Relaxed surfaces of TaRuSi (Pnma)

Miller indices refer to the conventional cell with roughly a = 6.1 Å, b = 3.8 Å, c = 7.2 Å. A slab's termination, or an adsorbate's site, needn't be the most stable one. Unless it was free, the lattice is the bulk crystal's, which may come from another functional.

A (112) slab (20 Ru, 20 Si and 20 Ta atoms), relaxed in r2SCAN:
60
Lattice="7.3752 0 0 -3.3734 9.7703 0 0 0 25.9681" pbc="T T F"
Si -0.645 7.325 7.443
Si 2.244 4.932 7.508
Ru 0.755 9.389 7.645
Ru 1.46 2.789 8.087
Ta 4.275 6.589 8.077
Ta 6.259 1.786 8.238
Ru 4.396 3.96 8.157
Si 3.054 8.901 8.42
Ta -0.32 4.854 8.518
Ru 1.538 6.967 8.535
Si 3.61 1.727 8.563
Ta -1.76 9.564 8.592
Ru -0.982 7.246 9.908
Si 0.321 2.799 10.141
Si 4.987 5.305 10.142
Ta 2.447 4.536 10.181
Ta 0.999 9.402 10.185
Ru 7.048 0.498 10.488
Ru 2.336 1.621 10.593
Ta 5.081 2.665 10.724
Ta 3.579 7.499 10.776
Si 1.073 6.744 10.955
Ru -0.333 4.784 11.249
Si -1.635 9.161 11.191
Si 5.652 0.594 12.432
Si 2.947 3.079 12.4
Ru 4.381 4.997 12.353
Ta -1.099 7.045 12.721
Ta 0.34 2.242 12.753
Ru 1.677 8.12 12.883
Ru -3.05 9.22 13.085
Ta 3.1 0.524 13.247
Ta 1.661 5.327 13.215
Si 3.724 6.975 13.536
Ru 4.995 2.572 13.615
Si -0.946 4.49 13.568
Ru 2.334 2.785 14.719
Si 0.262 8.178 14.778
Si 0.928 0.825 15.013
Ta 5.797 0.07 15.192
Ta 4.295 4.904 15.244
Ru -0.335 5.948 15.375
Ru 2.328 7.071 15.48
Si 4.389 2.265 15.826
Ta -0.446 3.033 15.787
Si 1.68 4.77 15.827
Ta -2.371 7.937 15.784
Ru 2.983 0.323 16.06
Ru 0.463 0.602 17.433
Si -1.609 5.842 17.405
Ta 0.387 7.775 17.377
Ta 2.321 2.715 17.451
Si 2.948 8.438 17.549
Ta 3.117 5.783 17.73
Ru 4.98 3.609 17.811
Ta 5.101 0.98 17.892
Ru 0.541 4.78 17.881
Ru -2.127 7.95 18.323
Si 2.646 0.244 18.525
Si -0.243 2.637 18.46

A (210) slab (20 Ru, 20 Si and 20 Ta atoms), relaxed in r2SCAN:
60
Lattice="7.242 0 0 0 9.9329 0 0 0 26.0928" pbc="T T F"
Si 6.401 2.313 7.493
Si 4.462 7.279 7.493
Ta 4.981 4.657 7.944
Ta 5.882 9.624 7.944
Ru 4.12 1.924 8.103
Ru 6.743 6.891 8.103
Ru 0.384 4.191 8.29
Ru 3.237 9.158 8.29
Si 2.658 3.729 8.709
Si 0.963 8.695 8.709
Ta 1.412 1.41 8.796
Ta 2.209 6.376 8.796
Si 4.417 0.43 9.95
Si 6.446 5.397 9.95
Ta 5.961 2.701 10.181
Ta 4.902 7.668 10.181
Ru 4.107 4.845 10.406
Ru 6.756 9.811 10.406
Ru 3.123 2.244 10.702
Ru 0.498 7.211 10.702
Ta 1.328 4.28 11.08
Ta 2.293 9.247 11.08
Si 0.891 1.642 11.376
Si 2.73 6.608 11.376
Si 4.496 3.322 12.349
Si 6.367 8.288 12.349
Ta 4.918 0.644 12.495
Ta 5.945 5.61 12.495
Ru 6.782 2.83 12.93
Ru 4.081 7.797 12.93
Ru 0.46 0.141 13.163
Ru 3.161 5.108 13.163
Ta 2.324 2.328 13.598
Ta 1.297 7.294 13.598
Si 0.875 4.616 13.743
Si 2.746 9.582 13.743
Si 6.351 1.329 14.716
Si 4.512 6.296 14.716
Ta 4.949 3.658 15.013
Ta 5.914 8.624 15.013
Ru 4.119 0.727 15.391
Ru 6.744 5.693 15.391
Ru 0.486 3.093 15.687
Ru 3.135 8.06 15.687
Ta 1.281 0.27 15.912
Ta 2.34 5.237 15.912
Si 2.825 2.541 16.143
Si 0.796 7.507 16.143
Ta 5.83 1.561 17.297
Ta 5.033 6.528 17.297
Si 6.279 4.209 17.384
Si 4.584 9.175 17.384
Ru 4.005 3.747 17.802
Ru 6.858 8.713 17.802
Ru 3.122 1.047 17.99
Ru 0.499 6.013 17.99
Ta 1.36 3.281 18.149
Ta 2.261 8.247 18.149
Si 0.841 0.658 18.599
Si 2.78 5.625 18.599

A (101) slab (12 Ru, 12 Si and 12 Ta atoms), relaxed in r2SCAN:
36
Lattice="3.8414 0 0 0 9.596 0 0 0 27.7064" pbc="T T F"
Si 0.96 0.378 7.222
Ta 2.881 2.233 7.799
Ta 0.96 7.319 7.948
Ru 2.881 5.232 8.078
Si 0.96 3.922 8.524
Ru 2.881 9.228 8.578
Ru 0.96 1.597 9.395
Si 2.881 7.039 9.722
Ru 0.96 5.687 10.103
Ta 2.881 3.62 10.535
Si 2.881 0.911 10.728
Ta 0.96 8.606 10.771
Si 0.96 4.512 12.209
Ta 2.881 6.451 12.283
Ta 0.96 1.82 12.376
Ru 2.881 9.297 12.828
Ru 2.881 3.82 13.443
Si 0.96 7.999 13.403
Si 2.881 1.597 14.304
Ru 0.96 5.776 14.264
Ru 0.96 0.299 14.879
Ta 2.881 7.776 15.331
Ta 0.96 3.145 15.423
Si 2.881 5.084 15.497
Ta 2.881 0.99 16.936
Si 0.96 8.685 16.978
Ta 0.96 5.976 17.171
Ru 2.881 3.909 17.603
Si 0.96 2.557 17.985
Ru 2.881 7.999 18.311
Ru 0.96 0.368 19.128
Si 2.881 5.674 19.183
Ru 0.96 4.364 19.628
Ta 2.881 2.277 19.759
Ta 0.96 7.363 19.907
Si 2.881 9.218 20.484

A (111) slab (16 Ru, 16 Si and 16 Ta atoms), relaxed in r2SCAN:
48
Lattice="7.3752 0 0 2.0009 7.9498 0 0 0 26.5663" pbc="T T F"
Si 8.177 6.21 7.748
Si 7.612 2.162 7.75
Ta 2.211 3.954 7.954
Ru 6.834 4.351 8.274
Ru 2.376 1.305 8.695
Ru 6.926 0.187 8.846
Ta 5.047 2.219 8.755
Ru 4.369 4.842 9.218
Ta 6.198 7.085 9.226
Si 3.611 7.104 9.608
Si 2.952 3.128 10.165
Ta 1.538 5.405 10.207
Ta 7.77 2.516 10.429
Si 6.398 4.774 10.583
Si 5.677 0.733 10.796
Ru 5.002 2.99 11.3
Ta 2.995 0.807 11.468
Ru 2.348 7.811 11.595
Ru 7.039 6.712 11.895
Ta 4.265 5.7 11.961
Ru 2.37 3.601 12.348
Si 1.756 5.88 12.873
Si 0.94 1.749 12.96
Ta 7.022 4.143 13.109
Ta 5.727 1.101 13.457
Si 4.434 3.495 13.607
Si 5.619 7.315 13.694
Ru 3.004 1.644 14.218
Ta 3.111 7.494 14.605
Ru 7.712 6.483 14.671
Ru 5.027 5.383 14.972
Ta 2.379 4.437 15.098
Ru 7.748 2.254 15.267
Si 7.073 4.512 15.77
Si 6.352 0.47 15.983
Ta 4.979 2.728 16.137
Si 2.422 2.117 16.401
Ta 5.838 7.789 16.359
Si 3.764 6.091 16.958
Ru 1.006 0.403 17.349
Ta 8.553 6.109 17.34
Ru 5.823 5.057 17.72
Ta 7.702 3.025 17.812
Ru 2.998 3.939 17.872
Ru 5.916 0.894 18.292
Ta 3.164 1.291 18.612
Si 5.138 3.082 18.816
Si 6.573 6.984 18.818

A (013) slab (24 Ru, 24 Si and 24 Ta atoms), relaxed in r2SCAN:
72
Lattice="6.2957 0 0 0 13.6109 0 0 0 25.9477" pbc="T T F"
Si 1.448 3.469 7.523
Si 1.699 10.275 7.523
Ta 0.193 1.127 7.726
Ta 2.955 7.933 7.726
Ru 1.1 5.927 7.853
Si 4.941 6.156 7.918
Ru 2.048 12.732 7.853
Si 4.503 12.961 7.918
Ru 5.309 3.748 8.001
Ru 4.135 10.553 8.001
Ta 3.337 1.724 8.407
Ta 6.106 8.529 8.407
Ta 2.998 4.783 9.377
Ta 0.149 11.588 9.377
Si 1.496 0.392 9.81
Ru 0.927 2.72 9.805
Si 1.652 7.197 9.81
Ru 2.221 9.525 9.805
Ru 5.378 0.527 10.014
Ru 4.065 7.332 10.014
Si 4.885 2.942 10.16
Si 4.559 9.747 10.16
Ta 6.116 5.369 10.269
Ta 3.328 12.175 10.269
Ta 3.081 1.571 11.495
Ta 0.067 8.376 11.495
Si 1.731 3.908 11.702
Si 1.417 10.714 11.702
Ru 2.184 6.209 11.842
Ru 0.964 13.015 11.842
Ru 4.121 4.136 12.08
Ru 5.323 10.942 12.08
Si 4.557 6.474 12.216
Si 4.886 13.279 12.216
Ta 6.191 2.02 12.355
Ta 3.252 8.825 12.355
Ta 0.104 5.086 13.593
Ta 3.044 11.891 13.593
Si 1.738 0.632 13.732
Si 1.409 7.437 13.732
Ru 2.175 2.969 13.867
Ru 0.973 9.775 13.867
Ru 4.112 0.897 14.105
Ru 5.332 7.702 14.105
Si 4.564 3.197 14.245
Si 4.879 10.003 14.245
Ta 3.215 5.535 14.453
Ta 6.228 12.341 14.453
Ta 0.18 1.737 15.678
Ta 2.968 8.542 15.678
Si 1.411 4.164 15.787
Si 1.737 10.969 15.787
Ru 0.918 6.579 15.934
Ru 2.23 13.384 15.934
Ru 5.369 4.386 16.143
Si 4.8 6.714 16.138
Ru 4.075 11.191 16.143
Si 4.644 13.519 16.138
Ta 3.297 2.323 16.57
Ta 6.146 9.129 16.57
Ta 2.958 5.382 17.541
Ta 0.19 12.188 17.541
Ru 0.987 3.358 17.947
Ru 2.161 10.164 17.947
Si 1.355 0.95 18.03
Si 1.793 7.755 18.03
Ru 5.196 1.179 18.095
Ru 4.248 7.984 18.095
Ta 6.103 5.979 18.222
Ta 3.341 12.784 18.222
Si 4.847 3.636 18.425
Si 4.596 10.442 18.425
